Relaxed structures: Cu3Sn with Pt on 6 of 30 Cu sites and Al on 2 of 10 Sn sites

The cell and atoms relaxed within their starting symmetry. The learned potential PET-MAD chose the sites of any additives.

The crystal (Al2Cu24Pt6Sn8), relaxed in r2SCAN:
{"group": "Pm", "cell": {"a": 5.437, "b": 4.33, "c": 24.261, "beta": 96.03}, "sites": [["Al", "1a", 0.5412, 0, 0.0682], ["Al", "1b", 0.0784, 0.5, 0.1334], ["Cu", "1a", 0.03, 0, 0.0664], ["Cu", "1a", 0.0312, 0, 0.5685], ["Cu", "1a", 0.1191, 0, 0.2566], ["Cu", "1a", 0.1315, 0, 0.7663], ["Cu", "1a", 0.2162, 0, 0.9766], ["Cu", "1a", 0.2301, 0, 0.4619], ["Cu", "1a", 0.3265, 0, 0.6595], ["Cu", "1a", 0.336, 0, 0.1613], ["Cu", "1a", 0.4408, 0, 0.3723], ["Cu", "1a", 0.4421, 0, 0.8577], ["Cu", "1a", 0.5361, 0, 0.5695], ["Cu", "1a", 0.6397, 0, 0.7673], ["Cu", "1b", 0.0676, 0.5, 0.6309], ["Cu", "1b", 0.4599, 0.5, 0.4321], ["Cu", "1b", 0.563, 0.5, 0.6298], ["Cu", "1b", 0.5707, 0.5, 0.1335], ["Cu", "1b", 0.6554, 0.5, 0.8268], ["Cu", "1b", 0.6568, 0.5, 0.3414], ["Cu", "1b", 0.7724, 0.5, 0.5397], ["Cu", "1b", 0.7834, 0.5, 0.0396], ["Cu", "1b", 0.8682, 0.5, 0.2242], ["Cu", "1b", 0.8682, 0.5, 0.7377], ["Cu", "1b", 0.9667, 0.5, 0.4334], ["Cu", "1b", 0.9794, 0.5, 0.9471], ["Pt", "1a", 0.7196, 0, 0.9721], ["Pt", "1a", 0.8394, 0, 0.1589], ["Pt", "1a", 0.9346, 0, 0.3641], ["Pt", "1b", 0.1607, 0.5, 0.8355], ["Pt", "1b", 0.2815, 0.5, 0.0421], ["Pt", "1b", 0.3638, 0.5, 0.2283], ["Sn", "1a", 0.6351, 0, 0.2647], ["Sn", "1a", 0.7345, 0, 0.4689], ["Sn", "1a", 0.8318, 0, 0.6674], ["Sn", "1a", 0.927, 0, 0.8705], ["Sn", "1b", 0.1712, 0.5, 0.33], ["Sn", "1b", 0.2672, 0.5, 0.5321], ["Sn", "1b", 0.3634, 0.5, 0.7303], ["Sn", "1b", 0.4594, 0.5, 0.9332]]}
